Computed properties of Ca2AuO2Cl (R-3m)

Ca2AuO2Cl was modelled from Ca2AuO2Br (R-3m; itself a constructed crystal) by replacing Br by Cl.

Method
Structure relaxed by r2SCAN in the program VASP. Also run on that structure: the hybrid HSE06 (VASP).

Computing times, on virtual CPUs of a shared Intel Xeon server
Method | k-points | One run
r2SCAN (VASP) | 8×8×8 | 5 min on 1 CPU
revTPSS (VASP) | 8×8×8 | 7.1 min on 1 CPU
v2-sregTM (VASP) | 8×8×8 | 4.1 min on 1 CPU
HSEsol (VASP) | 4×4×4 | 4.2 min on 8 CPUs
HSE06 (VASP) | 4×4×4 | 3.5 min on 8 CPUs
HSE06+BSE (VASP) | 7×7×7 | 18 min on 16 CPUs
One run is the wall time to compute the 6-atom cell from scratch, at fixed geometry with those k-points, plus any analysis of its bands, orbitals and charges, which differs between methods. The time of a method with +BSE in its name includes its semilocal bands and screening, but not the run whose gap it borrows.

For the thermal conductivity, force constants were fitted to randomly displaced supercells, with k-meshes of their own, for the phonons' Boltzmann equation with three-phonon, four-phonon and isotope scattering. The crystal is perfect, ordered and at its 0 K volume, and conduction and scattering by electrons are left out. With r2SCAN or PBEsol, half of about 90 measured crystals came within a fifth and nine in ten within a factor of 2, not counting the softest and most anharmonic, for which no value is given. Heat that tunnels between modes is added, by Wigner's formula. Where no program gave Born charges under r2SCAN, PBEsol's were used, which in eleven tests changed a value by up to 4%. A learned potential lacks long-range dipole forces, and is typically 10 to 25% from DFT.

Properties
Property | Method and value
Band gap (eV) | r2SCAN gives 3.32, HSE06 gives 4.12
Formation energy (eV/atom) | r2SCAN gives −2.374
Volume per atom (Å³) | r2SCAN gives 19.01
Mean lattice thermal conductivity at 300 K (W/(m K)) | r2SCAN gives 4.73

In r2SCAN the gap is direct; the valence edge is mainly Au d and O p; the conduction edge is mainly Au p, Ca d and O p. Excitons were added by the Bethe-Salpeter equation (HSE06+BSE, in VASP), on r2SCAN bands moved rigidly to the gap of HSE06. In tests, such excitons' binding energies lay 10 to 90% above those of published calculations. The ions are held still. In a polar crystal their screening weakens the real binding, at times severalfold if it is well under 1 eV. The equation's k-mesh and limited bands can put its refractive index 5% off, or 10% near the absorption edge. HSE06's gap is often 1 to 3 eV too narrow in a wide-gap crystal, and about 1 eV in a thin film, which puts the excitons too low by as much, and an index up to 15% too high. In HSE06+BSE, the lowest direct exciton's binding energy is 0.91 eV, the lowest bright exciton's energy is 3.32 eV and the mean refractive index at 589 nm is 2.17. The binding energy counts from the smallest direct gap, and that exciton is dark or weak.

Stability
At 0 K, r2SCAN finds no imaginary vibration at the zone centre.

Structure
The crystal is trigonal (R-3m). Its primitive cell in fractional coordinates:
a, b, c = 3.771, 3.771, 9.515 Å; α, β, γ = 101.43°, 101.43°, 60°
O 0.0726 0.0726 0.2178
O 0.9274 0.9274 0.7822
Ca 0.2402 0.2402 0.7206
Ca 0.7598 0.7598 0.2794
Cl 0.5 0.5 0.5
Au 0 0 0